Relaxed structures: R-3 MnTiO3(0001) on R-3c CaCO3(0001)

2 cells of MnTiO3(0001) on 2 of CaCO3(0001), with [1-210] along [11-20]; the film is strained by −2.1% and −2.1% in the plane and +1.1% along its normal. The learned potential PET-MAD placed the film on the substrate, for up to three pairs of terminations. DFT then relaxed up to 6 Å on each side of the interface, with the rest of the substrate held and the rest of the film rigid, and the same atoms of each slab alone.

The interface (14 C, 14 Ca, 16 Mn, 90 O and 16 Ti atoms), relaxed in r2SCAN+rVV10:
150
Lattice="-2.5032 4.3357 0 -7.5096 -4.3357 0 0 0 50.4" pbc="T T F"
Ca -2.512 -1.34 6.809
O -5.981 0.97 6.848
O -4.885 -1.711 7.169
O -1.287 1.026 7.324
C -7.143 1.368 7.294
O -3.463 0.592 7.437
C -2.485 1.446 7.403
O -2.8 2.697 7.385
O -7.886 0.553 7.906
Ca -5.26 -0.138 8.768
Ca -9.863 0.068 8.84
O -3.79 -1.524 10.051
O -4.357 1.72 10.122
C -5.002 2.836 10.121
O -1.869 -0.382 10.174
O -6.903 -2.595 10.346
O -8.803 -1.453 10.274
C -7.525 -1.472 10.357
O -6.85 -0.388 10.444
Ca -5.006 -2.89 11.632
Ca -2.503 1.445 11.632
O -5.652 -1.118 13.031
O -8.722 0 13.031
C -5.006 0 13.031
O -3.716 0 13.031
C 0 0 13.031
O -5.652 1.118 13.031
O -0.645 1.118 13.031
O -3.149 3.218 13.031
Ca -7.51 -1.445 14.429
Ca -2.503 -1.445 14.429
O -6.297 -2.89 15.828
C -5.006 -2.89 15.828
O -4.361 -1.773 15.828
O -6.864 0.327 15.828
O -1.858 0.327 15.828
O -3.794 1.445 15.828
C -2.503 1.445 15.828
O -1.858 2.563 15.828
Ca -5.006 0 17.226
Ca 0 0 17.226
O -8.155 -2.563 18.625
C -7.51 -1.445 18.625
O -6.219 -1.445 18.625
C -2.503 -1.445 18.625
O -8.155 -0.327 18.625
O -3.149 -0.327 18.625
O -5.652 1.773 18.625
O -3.716 2.89 18.625
Ca -7.468 1.442 20.038
Ca -2.542 1.448 19.999
O -4.303 -1.131 21.406
O -6.287 -0.109 21.366
C -5.005 -0.054 21.386
O -4.405 1.088 21.377
C -7.539 -4.276 21.482
O -6.713 -3.302 21.456
O -1.294 0.302 21.537
O -2.123 3.178 21.49
Ca -7.638 -1.52 22.74
Ca -4.867 2.923 22.738
O -5.874 -1.942 24.166
O -7.841 0.212 24.213
C -7.508 1.439 24.183
O -6.25 1.761 24.17
O -2.799 0.108 24.409
C -2.492 1.382 24.399
O -1.278 1.748 24.388
O -3.47 2.211 24.371
Ca -5.034 0.023 25.225
Mn -7.716 -1.48 26.089
Mn -2.272 -1.282 26.167
O -4.233 -1.342 26.914
O -6.59 0.093 26.904
O -6.635 -2.908 26.985
O -1.551 0.292 27.031
O -4.17 1.323 26.963
O -1.932 3.043 27
Ti -4.995 -2.841 27.775
Ti -2.533 1.565 27.921
Ti -7.517 -4.212 28.282
Ti -5.004 0.053 28.335
O -5.669 -1.453 29.185
O -8.354 0.246 29.165
O -3.39 0.246 29.237
O -5.966 1.399 29.175
O -0.981 1.451 29.234
O -3.208 2.954 29.23
Mn -2.515 -1.372 30.17
Mn -7.504 -1.349 30.153
Mn -5.015 -2.811 30.785
Mn -2.502 1.537 30.831
O -6.821 -2.746 31.764
O -9.033 -1.27 31.755
O -4.026 -1.27 31.755
O -6.689 -0.071 31.777
O -1.683 -0.071 31.777
O -4.318 1.59 31.764
Ti -7.516 -4.26 32.606
Ti -5.012 0.075 32.606
Ti -7.515 -1.364 33.157
Ti -2.509 -1.364 33.157
O -8.21 -2.876 34.001
O -5.84 -1.214 33.986
O -8.503 -0.016 34.006
O -3.497 -0.016 34.006
O -5.707 1.46 34.001
O -3.337 3.121 33.986
Mn -5.016 -2.813 34.94
Mn -2.512 1.522 34.94
Mn -7.515 -4.255 35.587
Mn -5.011 0.081 35.587
O -6.53 -2.715 36.52
O -4.186 -1.516 36.542
O -6.821 0.145 36.528
O -1.815 0.145 36.528
O -4.026 1.621 36.52
O -1.683 2.819 36.542
Ti -7.516 -1.37 37.371
Ti -2.509 -1.37 37.371
Ti -5.012 -2.809 37.921
Ti -2.509 1.526 37.921
O -8.343 -2.66 38.75
O -5.84 1.676 38.75
O -6 -1.462 38.77
O -8.21 0.015 38.766
O -3.204 0.015 38.766
O -3.497 2.874 38.77
Mn -7.521 -4.261 39.696
Mn -5.018 0.074 39.696
Mn -7.522 -1.37 40.237
Mn -2.515 -1.37 40.237
O -6.682 -2.95 41.192
O -4.303 -1.309 41.188
O -6.571 0.149 41.188
O -1.565 0.149 41.188
O -4.179 1.386 41.192
O -1.8 3.027 41.188
Ti -5.019 -2.817 42.062
Ti -2.515 1.519 42.062
Ti -7.522 -4.262 42.562
Ti -5.019 0.074 42.562
O -5.672 -1.421 43.401
O -8.402 0.255 43.4
O -3.396 0.255 43.4
O -5.988 1.387 43.403
O -0.982 1.387 43.403
O -3.169 2.914 43.401
Mn -7.522 -1.372 43.774
Mn -2.516 -1.372 43.774

The strained slab of R-3 MnTiO3(0001) alone (16 Mn, 48 O and 16 Ti atoms), relaxed in r2SCAN+rVV10:
80
Lattice="-2.5032 4.3357 0 -7.5096 -4.3357 0 0 0 30.24" pbc="T T F"
Mn -7.508 -1.356 6.361
Mn -2.501 -1.356 6.36
O -6.619 -2.986 6.837
O -4.358 -1.311 6.837
O -6.54 0.229 6.836
O -1.534 0.23 6.835
O -4.116 1.35 6.837
O -1.855 3.025 6.837
Ti -5.004 -2.802 7.726
Ti -2.501 1.534 7.726
Ti -7.508 -4.247 8.144
Ti -5.005 0.089 8.144
O -5.697 -1.409 9.069
O -8.367 0.239 9.064
O -3.36 0.239 9.064
O -5.958 1.436 9.068
O -0.952 1.436 9.067
O -3.194 2.926 9.069
Mn -7.509 -1.357 10.038
Mn -2.503 -1.357 10.038
Mn -5.01 -2.801 10.666
Mn -2.506 1.534 10.666
O -6.822 -2.743 11.619
O -9.034 -1.267 11.611
O -4.027 -1.267 11.611
O -6.691 -0.068 11.633
O -1.684 -0.068 11.633
O -4.319 1.593 11.619
Ti -7.517 -4.258 12.462
Ti -5.013 0.078 12.462
Ti -7.517 -1.361 13.013
Ti -2.51 -1.361 13.013
O -5.841 -1.212 13.841
O -3.338 3.124 13.841
O -8.211 -2.873 13.857
O -8.504 -0.014 13.861
O -3.498 -0.014 13.861
O -5.708 1.463 13.857
Mn -5.017 -2.81 14.795
Mn -2.514 1.525 14.795
Mn -7.516 -4.252 15.443
Mn -5.012 0.083 15.443
O -6.531 -2.712 16.375
O -4.187 -1.514 16.397
O -6.822 0.147 16.383
O -1.816 0.147 16.383
O -4.027 1.623 16.375
O -1.684 2.822 16.397
Ti -7.517 -1.367 17.226
Ti -2.51 -1.367 17.226
Ti -5.013 -2.806 17.777
Ti -2.51 1.529 17.777
O -8.344 -2.657 18.605
O -6.001 -1.459 18.625
O -8.211 0.017 18.621
O -3.205 0.017 18.621
O -5.841 1.679 18.605
O -3.498 2.877 18.625
Mn -7.522 -4.258 19.551
Mn -5.019 0.077 19.551
Mn -7.523 -1.367 20.092
Mn -2.516 -1.367 20.092
O -6.683 -2.947 21.048
O -4.304 -1.306 21.043
O -6.572 0.151 21.043
O -1.566 0.152 21.043
O -4.18 1.389 21.048
O -1.801 3.029 21.043
Ti -5.02 -2.814 21.918
Ti -2.517 1.522 21.918
Ti -7.523 -4.259 22.418
Ti -5.02 0.077 22.418
O -5.673 -1.419 23.257
O -8.404 0.258 23.255
O -3.397 0.258 23.255
O -5.989 1.39 23.259
O -0.983 1.39 23.259
O -3.17 2.917 23.257
Mn -7.523 -1.369 23.629
Mn -2.517 -1.369 23.629

The interface (14 C, 14 Ca, 16 Mn, 90 O and 16 Ti atoms), relaxed in r2SCAN+rVV10:
150
Lattice="-2.5032 4.3357 0 -7.5096 -4.3357 0 0 0 51.2" pbc="T T F"
O -6.296 1.671 6.888
O -7.723 -0.042 7
C -7.487 1.228 6.984
O -5.986 -2.305 7.173
Ca -5.353 -0.203 7.944
Ca -7.192 -4.101 8.2
O -1.798 -0.315 9.146
C -2.506 -1.393 9.308
O -4.446 1.788 9.324
O -8.847 -1.484 9.474
O -3.778 -1.274 9.487
C -7.573 -1.455 9.668
O -6.941 -0.341 9.677
O -6.945 -2.558 9.833
Ca -2.572 1.363 10.801
Ca -4.93 -2.81 10.947
O -5.652 -1.118 12.308
O -8.722 0 12.308
C -5.006 0 12.308
O -3.716 0 12.308
C 0 0 12.308
O -5.652 1.118 12.308
O -0.645 1.118 12.308
O -3.149 3.218 12.308
Ca -7.51 -1.445 13.707
Ca -2.503 -1.445 13.707
O -6.297 -2.89 15.105
C -5.006 -2.89 15.105
O -4.361 -1.773 15.105
O -6.864 0.327 15.105
O -1.858 0.327 15.105
O -3.794 1.445 15.105
C -2.503 1.445 15.105
O -1.858 2.563 15.105
Ca -5.006 0 16.504
Ca 0 0 16.504
O -8.155 -2.563 17.902
C -7.51 -1.445 17.902
O -6.219 -1.445 17.902
C -2.503 -1.445 17.902
O -8.155 -0.327 17.902
O -3.149 -0.327 17.902
O -5.652 1.773 17.902
O -3.716 2.89 17.902
Ca -5.006 -2.89 19.301
Ca -2.503 1.445 19.301
O -7.017 -3.171 20.517
O -9.269 -1.05 20.635
O -1.292 -0.167 20.576
C -2.519 4.32 20.583
O -4.338 -1.116 20.663
O -6.214 0.082 20.703
C -4.934 0.021 20.766
O -4.242 1.092 20.941
Ca -7.413 -1.437 22.006
Ca -2.557 -1.361 22.18
O -8.219 0.619 23.087
O -1.311 1.259 23.076
O -5.365 -1.529 23.321
C -4.923 -2.738 23.369
O -3.173 2.451 23.447
C -2.51 1.352 23.536
O -6.184 1.4 23.667
O -3.025 0.305 24.101
Ca -9.981 -0.004 24.588
Ca -5.106 -0.049 25.274
O -6.737 -2.38 25.478
C -7.684 -1.516 25.533
O -7.421 -0.265 25.491
O -1.41 2.438 25.518
Mn -5.246 -3.019 26.988
Mn -2.501 1.426 27.025
O -3.576 -0.183 27.448
O -5.787 1.334 27.48
O -3.474 3.028 27.645
O -6.005 -1.346 27.754
O -8.263 -2.996 27.873
O -8.587 -0.187 27.899
Ti -2.619 -1.511 28.421
Ti -7.607 -1.503 28.739
Ti -5.117 -0.067 28.938
Ti -0.115 -0.06 29.105
O -4.144 -1.408 29.806
O -4.414 1.458 29.79
O -1.821 -0.238 29.892
O -6.687 -0.182 29.965
O -6.94 -2.901 30.058
O -9.172 -1.404 30.051
Mn -5.081 -2.922 30.901
Mn -2.652 1.36 30.891
Mn -5.108 2.828 31.479
Mn -7.629 -1.504 31.604
O -5.81 -1.564 32.5
O -8.445 0.097 32.514
O -3.438 0.097 32.514
O -6.101 1.295 32.492
O -1.095 1.295 32.492
O -3.307 2.771 32.5
Ti -5.115 -0.05 33.343
Ti -0.109 -0.05 33.343
Ti -5.115 -2.946 33.894
Ti -2.612 1.389 33.894
O -6.791 -3.096 34.722
O -4.421 -1.434 34.738
O -6.631 0.042 34.742
O -1.624 0.042 34.742
O -4.288 1.24 34.722
O -1.917 2.901 34.738
Mn -7.615 -1.497 35.676
Mn -2.609 -1.497 35.676
Mn -5.116 -0.055 36.324
Mn -0.11 -0.055 36.324
O -6.101 -1.595 37.256
O -8.313 -0.119 37.264
O -3.307 -0.119 37.264
O -5.941 1.542 37.278
O -0.935 1.542 37.278
O -3.598 2.74 37.256
Ti -5.115 -2.94 38.107
Ti -2.612 1.395 38.107
Ti -7.619 -1.501 38.658
Ti -2.612 -1.501 38.658
O -6.631 -2.849 39.507
O -4.288 -1.65 39.487
O -6.924 0.011 39.502
O -1.917 0.011 39.502
O -4.128 1.487 39.507
O -1.785 2.685 39.487
Mn -5.11 -0.049 40.432
Mn -0.103 -0.049 40.432
Mn -5.109 -2.941 40.973
Mn -2.606 1.395 40.973
O -5.949 -1.361 41.929
O -8.563 -0.123 41.924
O -3.556 -0.123 41.924
O -5.825 1.335 41.925
O -0.818 1.335 41.925
O -3.446 2.975 41.929
Ti -7.612 -1.493 42.799
Ti -2.606 -1.493 42.799
Ti -5.109 -0.048 43.299
Ti -0.102 -0.049 43.299
O -6.959 -2.889 44.138
O -9.146 -1.362 44.14
O -4.139 -1.362 44.14
O -6.732 -0.229 44.137
O -1.725 -0.229 44.137
O -4.456 1.447 44.138
Mn -5.109 -2.939 44.511
Mn -2.606 1.397 44.511
